Relaxed crystal structures

HgSnF6 (R-3), relaxed in r2SCAN:
{"group": "R-3", "cell": {"a": 5.261, "c": 15.236}, "sites": [["Hg", "3a", 0, 0, 0], ["Sn", "3b", 0, 0, 0.5], ["F", "18f", 0.001, 0.3054, 0.4243]]}

SnF2 (P42/mnm), relaxed in r2SCAN:
{"group": "P4_2/mnm", "cell": {"a": 5.426, "c": 3.875}, "sites": [["Sn", "2a", 0, 0, 0], ["F", "4f", 0.3087, 0.3087, 0]]}

SnF2 (P-421m), relaxed in r2SCAN:
{"group": "P-42_1m", "cell": {"a": 5.085, "c": 5.158}, "sites": [["Sn", "2c", 0, 0.5, 0.196], ["F", "4e", 0.1945, 0.6945, 0.9015]]}

SnTaNF4 (P4), relaxed in r2SCAN:
{"group": "P4", "cell": {"a": 5.288, "c": 4.044}, "sites": [["Ta", "1a", 0, 0, 0], ["N", "1a", 0, 0, 0.5571], ["Sn", "1b", 0.5, 0.5, 0.368], ["F", "4d", 0.3167, 0.2076, 0.0575]]}

BaTaNF4 (P4), relaxed in r2SCAN:
{"group": "P4", "cell": {"a": 5.296, "c": 4.049}, "sites": [["Ta", "1a", 0, 0, 0], ["N", "1a", 0, 0, 0.5522], ["Ba", "1b", 0.5, 0.5, 0.551], ["F", "4d", 0.3149, 0.2032, 0.0527]]}

AgSnF7 (Cm), relaxed in r2SCAN:
{"group": "Cm", "cell": {"a": 8.773, "b": 6.715, "c": 5.13, "beta": 111.52}, "sites": [["Ag", "2a", 0, 0, 0], ["Sn", "2a", 0.3415, 0, 0.6874], ["F", "4b", -0.0127, 0.2948, -0.0338], ["F", "2a", 0.2163, 0, -0.038], ["F", "2a", 0.8037, 0, 1.0566], ["F", "4b", 0.1943, 0.2033, 0.4759], ["F", "2a", 0.4912, 0, 0.4997]]}

SnWO3F2 (P1), relaxed in r2SCAN:
{"group": "P1", "cell": {"a": 5.367, "b": 5.375, "c": 3.795, "alpha": 91.58, "beta": 90.42, "gamma": 90.02}, "sites": [["W", "1a", 0, 0, 0], ["Sn", "1a", 0.4977, 0.4658, 0.3145], ["O", "1a", -0.0097, -0.0521, 0.5221], ["O", "1a", 0.2811, 0.1701, 0.0358], ["O", "1a", 0.7818, 0.2455, 0.0361], ["F", "1a", 0.7066, 0.7463, 0.0167], ["F", "1a", 0.1934, 0.6699, 0.0225]]}

SnMoO3F2 (P1), relaxed in r2SCAN:
{"group": "P1", "cell": {"a": 5.312, "b": 5.31, "c": 3.911, "alpha": 91.43, "beta": 90.68, "gamma": 89.98}, "sites": [["Mo", "1a", 0, 0, 0], ["Sn", "1a", 0.4965, 0.4678, 0.3404], ["O", "1a", -0.0096, -0.046, 0.5549], ["O", "1a", 0.2843, 0.1621, 0.0644], ["O", "1a", 0.7825, 0.2443, 0.0616], ["F", "1a", 0.7028, 0.7446, 0.0503], ["F", "1a", 0.1888, 0.6626, 0.06]]}

SnWO3F2 (P1), relaxed in r2SCAN:
{"group": "P1", "cell": {"a": 3.785, "b": 3.839, "c": 7.678, "alpha": 89.65, "beta": 90.98, "gamma": 89.86}, "sites": [["W", "1a", 0, 0, 0], ["Sn", "1a", 0.2637, -0.0452, 0.4878], ["O", "1a", 0.4785, -0.0432, -0.0276], ["O", "1a", -0.0242, 0.4631, -0.0237], ["O", "1a", -0.0095, -0.0371, 0.2289], ["F", "1a", -0.0378, -0.0453, 0.7303], ["F", "1a", -0.0087, 0.4569, 0.4849]]}

TiSnOF4 (P4), relaxed in r2SCAN:
{"group": "P4", "cell": {"a": 5.281, "c": 3.861}, "sites": [["Ti", "1a", 0, 0, 0], ["O", "1a", 0, 0, 0.563], ["Sn", "1b", 0.5, 0.5, 0.3565], ["F", "4d", 0.3012, 0.2072, 0.0591]]}

SnSbSF3 (Pm), relaxed in r2SCAN:
{"group": "Pm", "cell": {"a": 4.572, "b": 3.646, "c": 8.269, "beta": 108.83}, "sites": [["Sb", "1a", 0, 0, 0], ["S", "1b", 0.6206, 0.5, -0.0882], ["F", "1a", 0.9173, 0, 0.243], ["F", "1a", 0.9981, 0, 0.735], ["Sn", "1a", 0.1745, 0, 0.5215], ["F", "1b", 0.9076, 0.5, 0.4837]]}

Sn2SbSF5 (Pm), relaxed in r2SCAN:
{"group": "Pm", "cell": {"a": 4.411, "b": 3.696, "c": 12.047, "beta": 102.95}, "sites": [["Sb", "1a", 0, 0, 0], ["S", "1b", 0.6253, 0.5, 0.9452], ["F", "1a", 0.8754, 0, 0.1664], ["Sn", "1a", 0.1699, 0, 0.3395], ["F", "1b", 0.9147, 0.5, 0.3304], ["F", "1a", 1.0187, 0, 0.4965], ["Sn", "1a", 0.2492, 0, 0.6773], ["F", "1b", 0.9871, 0.5, 0.658], ["F", "1a", 0.0316, 0, 0.8236]]}

SnSbSF3 (P1), relaxed in r2SCAN:
{"group": "P1", "cell": {"a": 4.471, "b": 5.389, "c": 5.53, "alpha": 85.82, "beta": 70.57, "gamma": 85.63}, "sites": [["Sb", "1a", 0, 0, 0.204], ["Sn", "1a", 0.6296, 0.493, 0.8402], ["S", "1a", 0.2751, 0.1408, 0.773], ["F", "1a", 0.6491, 0.8459, 1.14], ["F", "1a", 0.6475, 0.3126, 0.1884], ["F", "1a", 0.1763, 0.627, 0.1088]]}

SnSbSeF3 (P1), relaxed in r2SCAN:
{"group": "P1", "cell": {"a": 4.509, "b": 5.418, "c": 5.679, "alpha": 83.79, "beta": 71.12, "gamma": 84.76}, "sites": [["Sb", "1a", 0, 0, 0.204], ["Sn", "1a", 0.6359, 0.5163, 0.8464], ["Se", "1a", 0.2777, 0.1563, 0.7565], ["F", "1a", 0.6475, 0.8493, 0.1502], ["F", "1a", 0.6542, 0.3164, 0.1842], ["F", "1a", 0.1793, 0.6323, 0.1143]]}
